Relaxed structures: amorphous Si48Al34Ca18 oxide

A learned potential made each cell by melting and quenching, and DFT then relaxed it at 0 K.

A cell of the glass, with its volume free (Al12Ca7O61Si18), relaxed in r2SCAN+rVV10:
98
Lattice="10.9488 0 0 0 10.9488 0 0 0 10.9488" pbc="T T T"
Si 9.345 6.151 0.085
O 7.489 9.966 0.135
Si 1.092 10.314 0.09
O 5.325 6.123 0.177
Ca 3.206 4.657 0.275
Al 9.697 1.326 0.514
O 10.456 4.974 0.479
Si 2.152 7.646 0.452
Si 6.063 10.135 0.748
O 1.055 8.796 0.788
O 1.962 0.423 0.961
O 9.039 7.364 1.044
Al 4.586 7.501 0.955
O 10.777 2.605 1.162
O 3.044 6.885 1.601
O 5.655 8.74 1.56
O 8.509 0.987 1.694
O 5.927 0.405 1.854
Al 0.21 4.118 1.966
O 1.911 4.174 2.129
O 6.79 2.913 2.19
Si 7.159 1.369 2.389
O 4.58 4.27 2.382
O 6.891 5.63 2.373
Si 2.253 0.655 2.528
Ca 7.673 7.566 2.714
Si 6.145 4.303 2.778
O 3.295 1.851 2.89
O 0.81 1.001 3.188
Al 3.173 3.597 3.17
O 2.899 10.292 3.182
O 10.344 4.877 3.253
Ca 4.711 0.348 4.037
O 6.998 0.904 3.997
O 9.395 1.424 4.195
O 6.368 4.103 4.442
Si 0.021 1.459 4.502
Si 10.47 4.387 4.764
O 0.402 3.009 4.887
O 3.298 3.883 4.878
O 7.709 6.443 4.868
Ca 1.976 9.361 4.948
Si 8.27 0.598 5.005
O 8.534 9.943 5.141
O 8.958 3.96 5.201
Si 7.593 4.791 5.201
O 2.27 7.189 5.458
O 0.277 0.347 5.615
O 0.048 5.574 5.713
O 10.919 8.319 5.795
O 4.194 10.06 5.794
O 3.472 1.536 6.067
Si 0.828 6.949 6.116
Si 3.419 3.158 6.276
Al 9.452 9.093 6.393
O 8.016 1.231 6.469
Si 7.457 6.794 6.496
O 7.455 5.146 6.829
O 5.994 7.378 6.79
Si 3.496 0.069 6.86
O 4.764 3.585 7.126
O 8.643 7.685 7.055
O 2.012 10.421 7.115
O 2.193 3.592 7.261
Ca 3.583 6.843 7.305
Al 0.422 0.223 7.366
O 1.165 6.844 7.709
O 9.76 10.333 7.738
Al 7.921 0.282 7.927
O 0.414 1.822 7.995
Al 6.054 8.445 8.219
O 7.171 9.732 8.15
O 4.145 0.322 8.334
Si 1.148 3.178 8.404
O 4.353 8.641 8.432
Ca 8.1 3.42 8.555
Si 4.726 4.038 8.705
O 10.935 4.397 8.707
O 6.965 1.418 8.899
O 3.666 5.193 8.96
O 6.201 4.685 9.077
Al 0.494 6.123 9.107
Al 5.309 1.157 9.397
O 6.844 7.357 9.401
Al 3.626 9.782 9.545
O 9.933 6.8 9.647
O 4.599 2.745 9.691
O 1.892 10.175 9.653
Ca 8.893 8.895 9.901
O 9.408 2.389 10.041
O 1.562 3.155 9.99
Si 6.556 5.933 10.1
O 1.614 6.471 10.431
Al 10.768 3.424 10.474
O 4.976 10.674 10.531
O 7.997 5.307 10.595
O 3.492 8.452 10.811
O 10.497 10.79 10.896

A cell of the glass, with its volume free (Al14Ca7O64Si18), relaxed in r2SCAN+rVV10:
103
Lattice="11.0354 0 0 0 11.0354 0 0 0 11.0354" pbc="T T T"
O 2.155 0.037 0.129
Si 9.926 11.031 0.372
O 10.823 1.348 0.542
Ca 7.668 2.674 0.522
O 6.601 7.037 0.511
O 6.149 4.259 0.583
O 6.432 9.583 0.675
O 8.435 0.496 0.772
O 1.448 3.236 0.923
Ca 0.188 5.727 0.855
O 2.293 6.755 0.988
Si 2.993 3.536 1.328
O 10.548 9.941 1.335
Si 6.024 8.211 1.487
Al 7.092 10.917 1.711
O 6.088 1.298 1.791
O 4.466 8.133 1.767
O 3.635 2.207 1.986
Ca 1.589 0.323 2.138
O 10.472 7.07 2.321
Al 2.825 7.847 2.275
O 3.085 4.626 2.55
Ca 6.006 5.361 2.513
Al 10.949 8.705 2.509
O 1.659 9.086 2.725
Si 5.007 1.861 2.861
O 6.772 7.807 2.876
O 7.354 10.37 3.277
O 5.666 3.143 3.59
O 7.749 4.931 3.723
O 4.328 0.715 3.824
O 2.863 6.932 3.789
Si 2.737 5.337 3.985
Ca 8.936 6.823 3.954
O 10.04 9.091 3.977
O 10.861 0.685 4.213
O 1.214 5.037 4.446
Al 5.915 8.078 4.411
O 4.584 9.198 4.497
O 5.538 6.405 4.64
O 8.226 2.282 4.716
Al 7.113 3.599 4.67
Si 10.531 10.268 4.981
Al 7.488 10.457 4.959
Si 4.679 10.738 5.061
Al 9.685 1.599 5.242
O 3.639 4.83 5.223
O 7.086 8.776 5.547
Ca 2.333 8.541 5.605
O 6.08 0.145 5.699
O 10.136 5.597 5.687
O 9.063 10.883 5.663
Si 5.024 5.445 5.85
Si 0.701 5.303 5.973
O 0.61 9.758 5.958
O 6.052 4.207 6.117
O 3.471 10.623 6.154
O 8.235 6.9 6.748
O 1.195 6.679 6.753
O 2.03 1.606 6.885
O 10.233 1.928 6.867
Si 9.088 5.58 6.949
O 0.927 4.121 6.979
O 8.309 4.221 6.981
O 4.847 6.401 7.119
Al 7.372 8.324 7.26
Si 2.946 0.466 7.455
Al 0.72 2.496 7.527
O 6.646 2.073 7.74
Al 6.893 3.796 7.942
O 8.552 9.465 7.911
Ca 8.593 0.807 7.987
O 4.272 1.062 8.162
O 10.016 5.592 8.361
Al 0.46 6.722 8.398
O 6.082 8.364 8.536
O 2.272 10.481 8.504
Si 5.698 1.32 8.802
Al 5.399 6.511 8.78
O 10.722 8.195 8.813
O 5.438 4.508 8.931
O 6.636 0.061 9.243
O 7.189 6.232 9.163
Si 9.483 9.089 9.181
O 0.798 2.396 9.288
O 8.021 3.469 9.436
Al 9.255 4.632 9.721
O 1.413 6.137 9.729
Al 5.916 9.613 9.814
O 9.858 10.57 9.826
O 4.096 6.754 9.923
O 4.304 9.955 10.111
Si 2.711 10.092 10.051
O 5.517 2.234 10.157
O 2.134 8.57 10.207
O 8.473 8.379 10.273
Si 5.191 3.828 10.406
Si 2.604 7.042 10.43
Si 7.833 6.888 10.482
Si 0.409 2.638 10.794
O 10.306 3.795 10.862
O 9.011 5.899 10.947
O 3.67 4.01 10.983

A cell of the glass, with its volume free (Al12Ca7O61Si18), relaxed in r2SCAN+rVV10:
98
Lattice="11.0217 0 0 0 11.0217 0 0 0 11.0217" pbc="T T T"
Ca 10.511 8.395 0.034
O 7.067 0.115 0.114
O 2.082 0.838 0.12
O 1.57 4.506 0.122
Si 2.586 5.779 0.13
O 4.514 1.671 0.253
O 10.333 6.09 0.43
O 4.227 10.277 0.491
Si 3.471 0.643 1.011
O 9.375 10.628 1.019
Al 0.171 4.751 1.177
O 10.056 3.473 1.401
Si 8.492 3.893 1.355
O 3.194 5.965 1.616
Ca 3.077 8.484 1.569
O 7.613 2.586 1.721
O 0.845 8.952 2.111
O 7.487 9.061 2.058
Si 8.512 10.291 2.367
O 3.166 0.688 2.564
O 8.356 4.883 2.689
O 5.121 7.74 2.718
O 0.888 4.832 2.797
O 7.586 0.381 3.04
Al 2.605 4.96 2.971
Si 7.601 1.991 3.232
O 3.743 3.626 3.167
Si 6.52 8.425 3.169
Si 0.275 9.54 3.478
O 9.638 9.821 3.472
O 6.188 2.523 3.859
O 7.405 7.294 3.929
O 5.758 5.179 3.96
Al 7.516 5.562 4.014
Al 4.657 6.625 4.038
O 8.889 2.307 4.14
Si 5.039 3.625 4.094
Ca 10.163 4.178 4.134
O 0.913 10.933 4.051
Al 2.68 0.269 4.207
O 3.055 6.037 4.268
O 6.204 9.459 4.419
O 3.517 9.738 4.416
O 0.429 8.477 4.74
Si 4.781 9.273 5.283
Ca 10.33 1.101 5.383
O 8.439 5.286 5.465
O 4.721 7.642 5.488
O 2.866 1.198 5.639
O 4.68 3.604 5.659
Ca 8.108 8.359 5.821
O 0.058 3.146 5.92
Si 0.168 8.618 6.333
Ca 2.782 6.619 6.399
O 10.165 9.86 6.623
O 10.194 7.319 6.662
O 4.945 10.021 6.698
Al 7.886 5.405 7.141
Al 3.146 1.726 7.238
Si 5.191 3.86 7.178
O 1.513 8.455 7.185
O 7.488 10.157 7.153
Si 0.607 3.642 7.333
O 0.708 5.315 7.324
O 6.75 4.127 7.391
O 7.368 7.06 7.409
O 4.401 5.278 7.549
O 9.426 1.212 7.589
O 2.041 3.067 7.725
Al 9.039 10.549 7.829
Si 10.595 6.347 7.929
Si 6.013 10.189 7.932
O 4.51 2.655 7.986
O 9.266 5.531 8.433
O 3.394 7.341 8.511
O 2.821 0.663 8.631
O 10.624 3.309 8.604
O 5.687 0.453 8.817
Si 10.088 1.831 8.947
Si 4.412 6.153 8.943
O 6.027 8.992 8.989
O 0.218 7.246 9.073
Al 6.995 7.578 9.082
Al 1.854 8.055 9.059
O 0.326 0.885 9.276
O 9.099 10.173 9.524
O 5.826 6.395 9.577
Si 1.707 0.169 9.674
O 1.474 9.606 9.808
Ca 3.122 2.928 9.914
O 3.641 5.195 10.039
O 8.388 7.476 10.126
O 9.06 1.671 10.197
Al 8.971 5.867 10.355
Al 5.467 0.285 10.541
Si 8.58 0.179 10.688
O 2.135 7.289 10.77
O 8.033 4.582 11.008

A cell of the glass, with its volume free (Al14Ca6O63Si18), relaxed in r2SCAN+rVV10:
101
Lattice="11.0739 0 0 0 11.0739 0 0 0 11.0739" pbc="T T T"
O 8.453 4.291 0.061
Ca 9.835 6.943 0.052
Ca 0.484 1.377 0.229
O 5.13 3.265 0.276
Si 1.773 5.114 0.596
Si 3.188 11.037 0.682
O 9.519 2.047 0.821
O 7.256 0.31 0.921
O 1.628 10.616 0.891
O 3.258 5.208 1.162
O 4.252 9.857 1.218
Si 8.723 3.361 1.36
Si 5.485 7.014 1.38
O 3.464 1.237 1.601
Al 4.692 4.248 1.628
O 0.027 8.385 1.551
O 5.866 5.534 1.807
O 6.627 8.119 1.751
O 0.827 5.092 1.913
O 0.847 2.393 2.115
O 7.417 2.691 2.086
O 4.151 7.481 2.248
O 8.983 6.651 2.264
Al 0.924 9.735 2.253
Si 7.137 1.098 2.368
O 9.665 3.973 2.51
Si 0.198 3.704 2.638
Si 3.927 9.063 2.663
Al 10.286 7.643 2.864
Al 7.711 7.586 3.023
O 5.719 1.108 3.134
Al 4.058 1.827 3.133
O 4.076 3.575 3.109
O 2.427 9.325 3.102
O 10.797 10.55 3.283
O 8.176 0.331 3.383
O 8.965 8.789 3.515
Ca 2.562 5.505 3.563
O 5.037 9.392 3.846
O 0.46 7.077 3.931
Si 9.343 10.366 3.951
O 0.534 4.037 4.178
O 6.717 7.322 4.465
O 3.71 1.219 4.791
Si 5.658 8.416 5.06
Ca 5.856 0.487 5.309
O 8.832 3.165 5.422
Al 10.322 4.044 5.361
Si 0.351 6.665 5.473
O 9.146 10.388 5.546
O 1.71 5.792 5.782
O 10.071 5.761 5.751
O 4.403 7.8 5.833
O 6.529 9.477 5.985
Si 3.013 1.568 6.232
O 3.06 3.189 6.393
O 0.29 7.995 6.391
O 1.547 0.97 6.476
O 0.28 3.441 6.66
Al 1.806 4.313 6.688
Al 8.145 9.612 6.735
O 7.122 1.641 6.902
Si 8.551 2.497 6.875
Ca 7.866 5.946 7.035
O 8.83 7.989 7.15
Al 0.287 1.785 7.34
O 4.04 0.9 7.384
O 9.686 1.471 7.356
Al 4.027 7.926 7.558
Si 10.392 8.005 7.679
O 8.404 3.824 7.875
O 2.624 7.19 8.17
O 5.555 7.193 8.152
O 4.041 9.514 8.235
O 8.09 10.328 8.354
O 1.719 4.652 8.458
Al 6.648 1.474 8.6
O 10.756 6.741 8.639
O 10.559 9.352 8.559
Si 4.162 10.996 8.736
O 5.974 3.137 8.887
O 0.9 2.089 8.987
Al 1.409 6.383 8.975
O 5.684 0.21 9.266
O 3.405 2.822 9.345
O 7.127 5.58 9.331
Si 1.876 3.295 9.371
Si 9.236 9.811 9.417
Al 7.701 3.849 9.545
Si 5.678 6.298 9.468
O 4.512 5.168 9.588
O 7.901 1.988 9.713
Si 4.742 3.576 9.836
O 3.304 0.165 10.131
O 8.565 8.64 10.313
O 9.743 11.002 10.383
O 1.255 6.29 10.713
O 5.435 7.255 10.81
Ca 6.43 9.479 10.849
O 1.479 3.702 10.88
Al 8.531 0.999 10.965

A cell of the glass, with its volume free (Al12Ca7O61Si18), relaxed in r2SCAN+rVV10:
98
Lattice="10.7362 0 0 0 10.7362 0 0 0 10.7362" pbc="T T T"
O 4.268 0.373 0.076
Si 5.024 4.722 0.089
Si 5.244 9.731 0.16
Si 9.684 10.09 0.19
Ca 1.455 3.147 0.313
O 2.088 7.499 0.339
O 6.642 4.576 0.366
Si 8.701 7.427 0.498
O 0.502 9.793 0.463
Si 9.245 2.099 0.554
O 4.283 3.396 0.627
Al 0.795 6.212 0.68
O 4.318 6.017 0.774
O 6.58 10.17 0.934
O 4.424 8.642 1
O 10.136 7.131 1.102
Al 4.344 1.779 1.193
Si 3.48 7.342 1.173
O 7.854 1.873 1.344
O 10.589 1.967 1.393
O 7.519 7.554 1.556
O 0.67 4.824 1.714
O 8.999 10.337 1.654
Si 7.477 0.387 1.898
O 2.711 1.843 1.939
O 5.663 1.329 2.254
O 2.926 7.241 2.691
Ca 0.137 0.302 3.003
Al 6.963 7.124 3.142
O 5.315 6.618 3.326
Si 2.68 2.485 3.433
Al 0.399 4.787 3.411
O 7.691 0.241 3.512
O 7.732 5.672 3.679
O 4.262 2.782 3.802
O 1.838 3.789 3.77
Si 5.471 1.622 3.859
O 0.454 6.445 3.982
Si 3.901 7.085 3.989
O 9.902 8.972 4.183
O 6.875 8.541 4.329
O 2.128 1.213 4.357
O 5.094 0.245 4.509
O 6.694 2.46 4.495
O 9.853 1.537 4.601
Ca 5.571 4.693 4.632
Al 8.287 9.579 4.553
O 10.073 4.242 4.848
O 4.003 8.497 4.765
Si 10.599 7.638 4.928
Al 8.114 1.457 4.984
O 3.576 5.923 5.025
Al 8.691 5.395 5.069
Al 5.447 9.422 5.113
O 9.278 6.949 5.67
Ca 1.752 5.09 5.933
O 7.997 10.656 5.899
Si 2.262 1.534 5.974
Al 10.271 2.602 5.973
O 0.975 8.03 5.99
O 3.815 1.831 6.229
O 7.344 4.939 6.198
O 1.313 2.809 6.257
O 8.49 2.677 6.428
O 1.824 0.274 6.917
O 4.092 4.229 6.938
Ca 2.864 8.617 6.901
O 5.268 9.541 6.857
Si 7.42 3.641 7.164
O 6.125 2.686 7.301
Si 4.504 2.718 7.417
O 10.269 1.448 7.48
O 0.12 5.343 7.586
O 5.133 7.163 7.752
O 7.536 8.499 7.813
Al 4.235 5.699 7.934
O 2.574 6.28 7.911
Ca 9.247 7.091 7.937
Si 5.948 8.55 7.955
Ca 8.53 10.603 8.021
Si 0.694 0.588 8.157
O 7.784 4.209 8.621
Si 1.128 6.001 8.635
O 0.057 9.916 8.64
O 4.072 1.92 8.736
O 0.508 7.442 9.095
O 2.734 9.579 9.116
Al 3.185 0.535 9.33
O 4.861 4.842 9.263
O 1.566 1.31 9.357
O 5.617 9.263 9.417
Al 1.252 8.891 9.835
O 1.275 5.165 10.017
O 8.438 6.206 10.106
O 9.243 0.805 10.176
Si 7.962 4.632 10.165
O 8.858 8.807 10.294
O 9.126 3.598 10.656

A cell of the glass, with its volume free (Al12Ca7O61Si18), relaxed in r2SCAN+rVV10:
98
Lattice="10.9681 0 0 0 10.9681 0 0 0 10.9681" pbc="T T T"
Ca 6.273 2.521 0.078
O 2.379 8.318 0.166
Si 0.732 5.402 0.349
Al 7.602 7.86 0.339
Si 0.747 8.307 0.323
O 4.9 4.604 0.353
O 10.862 0.899 0.844
O 0.199 6.855 0.83
Al 3.344 4.011 0.93
O 7.837 4.152 0.902
O 10.623 4.25 0.956
O 6.449 6.665 0.955
O 2.12 5.255 1.257
O 5.103 10.034 1.373
O 2.49 0.406 1.587
O 8.621 8.317 1.561
O 0.411 9.287 1.579
Si 1.085 1.071 1.914
O 4.955 1.847 1.962
Al 4.142 0.268 2.15
O 1.252 2.647 2.299
Si 7.932 4.391 2.485
Al 9.836 9.011 2.479
O 3.601 4.036 2.705
Al 10.836 3.63 2.86
O 9.002 3.179 2.997
O 6.466 4.137 3.11
Al 2.217 5.24 3.128
O 8.532 5.773 3.078
Al 5.035 3.108 3.177
O 0.417 5.301 3.213
O 9.28 10.425 3.373
O 0.673 0.504 3.472
Ca 1.764 8.911 3.527
Ca 6.219 6.734 3.575
O 10.594 7.962 3.666
O 3.741 10.453 3.739
O 3.042 6.739 3.789
Al 10.089 6.334 3.855
O 6.908 1.487 4.322
Si 10.303 0.111 4.378
Al 8.326 2.423 4.506
O 5.544 8.545 4.54
Ca 2.247 2.37 4.644
O 0.144 3.158 4.556
O 4.533 2.332 4.7
O 2.47 4.632 4.931
Si 4.568 9.703 4.94
Si 3.53 5.854 5.141
O 5.078 5.493 5.248
O 9.561 1.323 5.269
Si 5.736 1.482 5.43
O 0.057 10.111 5.447
O 9.803 6.003 5.537
O 8.211 3.781 5.582
O 3.31 9.149 5.916
O 5.212 10.931 5.851
Al 10.618 2.626 6.09
Si 9.061 4.892 6.4
O 3.073 6.567 6.548
O 1.036 1.814 6.746
O 1.023 8.061 6.657
O 6.088 2.137 6.832
Si 2.632 8.078 6.919
Si 0.137 9.421 6.914
O 10.219 3.974 7.141
Ca 5.443 4.234 7.331
O 8.027 5.685 7.424
O 9.689 9.153 7.575
Ca 1.274 5.192 7.667
O 1.172 10.375 7.761
O 3.094 3.968 7.978
Si 1.294 0.979 8.128
Ca 5.137 0.625 8.281
O 2.867 8.163 8.484
O 2.821 1.362 8.583
Si 8.073 5.953 9.037
Si 3.379 2.885 9.139
O 0.179 1.336 9.234
O 4.992 2.749 9.163
Al 9.506 8.987 9.301
O 6.496 5.647 9.456
O 9.096 4.901 9.606
O 8.479 7.443 9.654
O 1.004 5.289 9.778
O 0.115 8.596 9.87
O 4.318 9.679 9.851
Si 3.487 8.289 9.962
O 9.259 10.537 10.049
O 4.393 6.978 10.231
O 6.074 0.536 10.262
Si 10.036 0.921 10.391
O 6.706 9.001 10.445
O 8.987 2.152 10.495
O 2.771 3.011 10.625
Si 5.53 5.972 10.778
Si 5.623 10.091 10.83
Al 9.26 3.806 10.891
